Relaxed structures: R-3m RbNdS2(10-14) on Amm2 La4O4Se3(110)

3 cells of RbNdS2(10-14) on 1 of La4O4Se3(110), with [20-2-1] along [1-10]; the film is strained by +4.6% and +4.5% in the plane and −1.8% along its normal. The learned potential PET-MAD placed the film on the substrate, for up to three pairs of terminations. DFT then relaxed up to 6 Å on each side of the interface, with the rest of the substrate held and the rest of the film rigid, and the same atoms of each slab alone.

The interface (40 La, 18 Nd, 40 O, 18 Rb, 36 S and 30 Se atoms), relaxed in r2SCAN+rVV10:
182
Lattice="9.4647 0 0 0 13.1573 0 0 0 50.4" pbc="T T F"
Se 8.002 4.89 7.356
O 7.814 1.245 7.504
La 3.286 2.443 7.667
O 1.55 1.464 8.284
Se 1.883 10.691 8.272
La 6.402 0.029 8.359
Se 5.858 4.38 8.39
La 1.101 6.614 8.503
O 5.747 8.106 8.482
O 4.274 1.089 9.008
La 8.922 2.4 9.024
O 9.07 7.754 9.322
La 4.16 9.133 9.432
Se 8.405 11.264 9.514
Se 2.724 4.254 9.86
La 6.93 6.918 9.87
O 2.303 7.627 10.037
La 2.215 13.111 10.059
O 7.051 1.351 10.181
Se 6.172 11.197 10.665
O 0.472 1.209 10.999
La 0.5 9.067 11.018
La 5.138 2.399 11.086
O 5.056 7.72 11.173
Se 9.194 4.721 11.324
O 3.272 1.158 11.874
La 8.023 0.185 11.987
La 3.243 6.551 12.008
O 7.984 8.139 11.996
Se 3.299 10.734 12.03
Se 6.941 4.67 12.397
La 1.439 2.427 12.802
O 6.033 1.182 12.897
O 1.397 7.76 12.851
La 5.978 9.021 12.923
Se 0.546 11.293 13.259
La 4.157 0 13.796
O 8.889 1.531 13.796
Se 4.157 4.079 13.796
La 8.889 6.819 13.796
O 4.157 7.721 13.796
Se 7.768 11.293 14.334
O 2.281 1.182 14.696
O 6.918 7.76 14.742
La 2.337 9.021 14.669
La 6.862 2.442 14.768
Se 1.431 4.714 15.104
La 0.309 0.24 15.641
O 5.042 1.143 15.641
La 5.042 6.578 15.641
O 0.309 8.11 15.641
Se 5.042 10.658 15.641
Se 8.653 4.714 16.179
La 3.221 2.442 16.514
O 3.166 7.76 16.541
O 7.802 1.182 16.587
La 7.747 9.021 16.613
Se 2.315 11.293 16.948
La 5.926 0 17.486
O 1.194 1.531 17.486
Se 5.926 4.079 17.486
La 1.194 6.819 17.486
O 5.926 7.721 17.486
Se 0.073 11.293 18.024
O 4.05 1.182 18.386
O 8.687 7.76 18.431
La 4.106 9.021 18.359
La 8.632 2.442 18.458
Se 3.2 4.714 18.793
La 2.079 0.24 19.331
O 6.811 1.143 19.331
La 6.811 6.578 19.331
O 2.079 8.11 19.331
Se 6.811 10.658 19.331
Se 0.957 4.714 19.869
La 4.983 2.437 20.183
O 4.956 7.76 20.229
O 0.118 1.22 20.283
La 0.085 8.978 20.303
Se 3.991 11.227 20.734
Se 7.655 4.074 21.097
La 7.752 0.015 21.156
O 2.967 1.54 21.207
La 2.992 6.792 21.185
O 7.717 7.722 21.188
Se 1.706 11.382 21.696
O 5.88 1.166 22.007
O 1.049 7.759 22.11
La 5.887 8.963 22.089
La 0.959 2.505 22.217
Se 4.898 4.647 22.455
La 8.696 6.508 23.028
O 3.981 7.986 23
La 3.915 0.345 23.107
O 8.656 1.061 23.09
Se 8.629 10.735 23.127
Se 2.703 4.696 23.613
La 6.737 2.52 23.728
O 6.821 7.766 23.979
O 1.976 1.349 24.134
La 1.993 8.697 24.204
Se 6.574 11.429 24.25
O 4.793 1.848 24.628
La 0.419 13.086 24.72
Se 9.059 4.011 24.768
O 9.444 7.69 24.824
La 4.929 6.631 24.877
Se 2.999 11.359 25.026
O 3.022 7.398 25.674
La 7.91 8.982 25.668
Nd 3.251 2.486 26.188
S 4.955 4.616 26.979
S 5.715 8.353 27.28
S 0.505 0.182 27.582
Rb 8.096 6.058 27.613
S 4.499 0.461 27.683
Rb 7.616 2.504 27.665
S 0.845 9.117 27.748
Nd 2.812 6.705 27.789
Nd 2.598 11.597 27.841
S 1.352 4.44 27.922
Rb 7.051 11.601 27.962
Rb 5.402 4.561 30.546
S 2.737 6.928 30.579
Rb 5.613 8.899 30.605
S 2.651 11.247 30.558
S 2.632 2.372 30.732
Nd 0.902 4.547 30.719
Nd 0.697 9.031 30.686
Nd 0.745 0.382 30.772
Rb 5.314 0.407 30.796
S 8.252 2.481 30.834
S 8.338 6.79 30.843
S 8.262 11.235 30.888
S 0.691 0.301 33.541
S 0.691 4.687 33.541
S 0.691 9.072 33.541
Rb 3.435 2.426 33.722
Nd 8.172 2.432 33.718
Rb 3.435 6.811 33.722
Nd 8.172 6.817 33.718
Rb 3.435 11.197 33.722
Nd 8.172 11.203 33.718
S 6.184 0.168 33.899
S 6.184 4.554 33.899
S 6.184 8.94 33.899
S 8.118 2.494 36.553
S 8.118 6.88 36.553
S 8.118 11.265 36.553
Rb 1.398 0.233 36.733
Nd 6.135 0.239 36.73
Rb 1.398 4.619 36.733
Nd 6.135 4.625 36.73
Rb 1.398 9.004 36.733
Nd 6.135 9.01 36.73
S 4.147 2.361 36.91
S 4.147 6.747 36.91
S 4.147 11.133 36.91
S 6.015 0.203 39.658
S 6.015 4.588 39.658
S 6.015 8.974 39.658
Nd 4.065 2.397 39.826
Rb 8.734 2.41 39.799
Nd 4.065 6.783 39.826
Rb 8.734 6.796 39.799
Nd 4.065 11.169 39.826
Rb 8.734 11.181 39.799
S 2.042 0.204 39.916
S 2.042 4.59 39.916
S 2.042 8.976 39.916
Nd 1.798 0.204 42.68
S 3.812 2.396 42.672
Nd 1.798 4.59 42.68
S 3.812 6.782 42.672
Nd 1.798 8.976 42.68
S 3.812 11.168 42.672
Rb 6.645 0.206 42.955
S 9.455 2.406 42.968
Rb 6.645 4.592 42.955
S 9.455 6.792 42.968
Rb 6.645 8.978 42.955
S 9.455 11.177 42.968

The strained slab of R-3m RbNdS2(10-14) alone (18 Nd, 18 Rb and 36 S atoms), relaxed in r2SCAN+rVV10:
72
Lattice="9.4647 0 0 0 13.1573 0 0 0 28.8" pbc="T T F"
S 4.494 0.402 6.745
Rb 7.401 2.592 6.695
S 4.494 4.787 6.746
Rb 7.394 6.974 6.695
S 4.494 9.172 6.745
Rb 7.407 11.363 6.693
S 0.73 0.402 7.036
S 0.73 4.787 7.036
S 0.73 9.174 7.036
Nd 2.715 2.595 7.073
Nd 2.714 6.98 7.072
Nd 2.715 11.366 7.073
S 2.482 2.595 9.772
S 2.482 6.981 9.772
S 2.482 11.366 9.772
Nd 0.503 0.402 9.852
Rb 5.322 0.395 9.875
Nd 0.503 4.787 9.852
Rb 5.323 4.784 9.876
Nd 0.503 9.173 9.852
Rb 5.322 9.168 9.875
S 8.056 2.592 10.024
S 8.056 6.978 10.024
S 8.056 11.364 10.024
S 0.471 0.435 12.719
S 0.471 4.821 12.719
S 0.471 9.207 12.719
Rb 3.216 2.56 12.899
Nd 7.953 2.566 12.896
Rb 3.216 6.946 12.899
Nd 7.953 6.952 12.896
Rb 3.216 11.331 12.899
Nd 7.953 11.338 12.896
S 5.965 0.303 13.077
S 5.965 4.689 13.077
S 5.965 9.074 13.077
S 7.899 2.628 15.73
S 7.899 7.014 15.73
S 7.899 11.4 15.73
Rb 1.179 0.367 15.911
Nd 5.916 0.373 15.907
Rb 1.179 4.753 15.911
Nd 5.916 4.759 15.907
Rb 1.179 9.139 15.911
Nd 5.916 9.145 15.907
S 3.928 2.496 16.088
S 3.928 6.881 16.088
S 3.928 11.267 16.088
S 5.795 0.337 18.835
S 5.795 4.723 18.835
S 5.795 9.109 18.835
Nd 3.846 2.532 19.004
Rb 8.515 2.544 18.976
Nd 3.846 6.918 19.004
Rb 8.515 6.93 18.976
Nd 3.846 11.303 19.004
Rb 8.515 11.316 18.976
S 1.823 0.338 19.093
S 1.823 4.724 19.093
S 1.823 9.11 19.093
S 3.593 2.531 21.85
S 3.593 6.917 21.85
S 3.593 11.302 21.85
Nd 1.579 0.338 21.857
Nd 1.579 4.724 21.857
Nd 1.579 9.11 21.857
Rb 6.425 0.34 22.133
S 9.236 2.54 22.146
Rb 6.425 4.726 22.133
S 9.236 6.926 22.146
Rb 6.425 9.112 22.133
S 9.236 11.312 22.146
